Relaxed crystal structures

ThP (Fm-3m), relaxed in r2SCAN+rVV10:
{"group": "Fm-3m", "cell": {"a": 5.852}, "sites": [["Th", "4a", 0, 0, 0], ["P", "4b", 0.5, 0.5, 0.5]]}

ThSe (Pm-3m), relaxed in r2SCAN+rVV10:
{"group": "Pm-3m", "cell": {"a": 3.648}, "sites": [["Th", "1a", 0, 0, 0], ["Se", "1b", 0.5, 0.5, 0.5]]}
